Relaxed structures: Fm-3m Al(111) on R-3m Bi4Se3(0001)

7 cells of Al(111) on 3 of Bi4Se3(0001), with [12-3] along [10-10]; the film is strained by −0.5% and −0.5% in the plane and +0.5% along its normal. The learned potential PET-MAD placed the film on the substrate, for up to three pairs of terminations. DFT then relaxed up to 6 Å on each side of the interface, with the rest of the substrate held and the rest of the film rigid, and the same atoms of each slab alone.

The interface (Al42Bi12Se9), relaxed in r2SCAN+rVV10:
63
Lattice="0 7.4042 0 -6.4122 -3.7021 0 0 0 38.4" pbc="T T F"
Se -6.411 -3.698 6.512
Se -4.273 0.004 6.512
Se -2.136 3.706 6.512
Bi -6.409 -1.229 7.974
Bi -2.134 -1.229 7.974
Bi -4.272 2.473 7.974
Se -4.272 -2.465 9.87
Se -6.41 1.237 9.87
Se -2.135 1.237 9.87
Bi -4.275 0 11.692
Bi 0 0 11.692
Bi -2.137 3.702 11.692
Se -6.4 -1.229 13.219
Se -2.141 -1.23 13.218
Se -4.273 2.459 13.216
Bi -2.083 1.262 15.692
Bi -4.27 4.87 15.701
Bi -0.05 4.96 15.705
Bi -4.268 -0.005 17.326
Bi -0.002 0.003 17.524
Bi -2.134 3.694 17.523
Al -4.252 -0.058 20.29
Al -6.085 -2.163 20.367
Al -1.524 -0.596 20.378
Al -2.415 2.043 20.361
Al -5.158 2.576 20.383
Al -0.578 4.181 20.367
Al -3.354 4.704 20.358
Al -3.05 -1.131 22.712
Al -5.79 -0.599 22.71
Al -1.214 0.986 22.713
Al -3.958 1.503 22.707
Al -2.127 3.628 22.698
Al -4.872 4.157 22.717
Al -0.295 5.74 22.715
Al -4.58 -1.673 25.049
Al -2.748 0.443 25.049
Al -5.496 0.971 25.049
Al -0.916 2.558 25.049
Al -3.664 3.087 25.049
Al -1.832 5.202 25.049
Al 0 7.318 25.049
Al -6.107 -2.202 27.358
Al -1.526 -0.615 27.358
Al -4.275 -0.086 27.358
Al -2.442 2.029 27.358
Al -5.191 2.558 27.358
Al -0.611 4.145 27.358
Al -3.359 4.673 27.358
Al -3.052 -1.147 29.662
Al -5.8 -0.619 29.662
Al -1.22 0.968 29.662
Al -3.968 1.497 29.662
Al -2.136 3.612 29.662
Al -4.884 4.141 29.662
Al -0.304 5.728 29.662
Al -4.583 -1.679 31.987
Al -2.751 0.436 31.987
Al -5.499 0.965 31.987
Al -0.919 2.551 31.987
Al -3.667 3.08 31.987
Al -1.835 5.196 31.987
Al -0.003 7.311 31.987

The strained slab of Fm-3m Al(111) alone (Al42), relaxed in r2SCAN+rVV10:
42
Lattice="0 7.4042 0 -6.4122 -3.7021 0 0 0 25.6" pbc="T T F"
Al -6.084 -2.165 6.979
Al -1.504 -0.578 6.979
Al -4.252 -0.049 6.979
Al -2.42 2.066 6.979
Al -5.168 2.595 6.979
Al -0.588 4.182 6.979
Al -3.336 4.71 6.979
Al -3.035 -1.126 9.318
Al -5.783 -0.597 9.318
Al -1.203 0.989 9.318
Al -3.951 1.518 9.318
Al -2.119 3.634 9.318
Al -4.867 4.162 9.318
Al -0.287 5.749 9.318
Al -4.569 -1.657 11.646
Al -2.737 0.459 11.646
Al -5.485 0.987 11.646
Al -0.905 2.574 11.646
Al -3.653 3.103 11.646
Al -6.401 3.632 11.646
Al -1.821 5.218 11.646
Al -6.096 -2.186 13.955
Al -1.516 -0.599 13.955
Al -4.264 -0.07 13.955
Al -2.432 2.045 13.955
Al -5.18 2.574 13.955
Al -0.6 4.161 13.955
Al -3.348 4.689 13.955
Al -3.041 -1.131 16.259
Al -5.789 -0.603 16.259
Al -1.209 0.984 16.259
Al -3.957 1.513 16.259
Al -2.125 3.628 16.259
Al -4.873 4.157 16.259
Al -0.293 5.744 16.259
Al -4.573 -1.663 18.584
Al -2.741 0.452 18.584
Al -5.489 0.981 18.584
Al -0.909 2.567 18.584
Al -3.657 3.096 18.584
Al -6.405 3.625 18.584
Al -1.825 5.212 18.584

The interface (Al42Bi12Se9), relaxed in r2SCAN+rVV10:
63
Lattice="0 7.4042 0 -6.4122 -3.7021 0 0 0 38.4" pbc="T T F"
Bi -4.274 -2.468 6.518
Bi -2.137 1.234 6.518
Bi 0.001 4.936 6.518
Bi -4.273 0 8.266
Bi -6.41 3.702 8.266
Bi -2.136 3.702 8.266
Se -6.411 -1.233 10.862
Se -2.136 -1.233 10.862
Se -4.273 2.469 10.862
Bi -4.275 -2.468 12.363
Bi -2.137 1.234 12.363
Bi 0 4.936 12.363
Se -4.271 0.006 14.216
Se -6.398 3.701 14.239
Se -2.123 3.7 14.27
Bi -4.248 2.486 16.042
Bi -0.009 2.464 16.029
Bi -2.134 6.166 16.033
Se -2.104 1.294 17.606
Se -4.216 4.897 17.604
Se -0.056 4.931 17.579
Al -1.702 2.177 20.231
Al -3.531 4.296 20.219
Al -0.773 4.823 20.188
Al -5.366 -0.985 20.411
Al -2.615 -0.477 20.42
Al -4.439 1.648 20.434
Al -6.282 3.767 20.416
Al -5.05 -2.602 22.696
Al -4.148 0.045 22.742
Al -1.4 0.586 22.703
Al -5.994 2.155 22.702
Al -3.222 2.703 22.69
Al -0.496 3.222 22.682
Al -2.306 5.319 22.682
Al -3.847 -1.552 25.035
Al -5.679 0.564 25.035
Al -2.93 1.093 25.035
Al -0.182 1.622 25.035
Al -4.763 3.208 25.035
Al -2.014 3.737 25.035
Al -1.099 6.381 25.035
Al -5.373 -1.023 27.344
Al -2.625 -0.494 27.344
Al -4.457 1.622 27.344
Al -1.709 2.15 27.344
Al -6.289 3.737 27.344
Al -3.541 4.266 27.344
Al -0.793 4.795 27.344
Al -5.066 -2.612 29.648
Al -4.15 0.032 29.648
Al -1.402 0.561 29.648
Al -5.982 2.148 29.648
Al -3.234 2.677 29.648
Al -0.486 3.205 29.648
Al -2.318 5.321 29.648
Al -3.839 -1.552 31.973
Al -5.671 0.564 31.973
Al -2.923 1.092 31.973
Al -0.175 1.621 31.973
Al -4.755 3.208 31.973
Al -2.007 3.737 31.973
Al -1.091 6.381 31.973
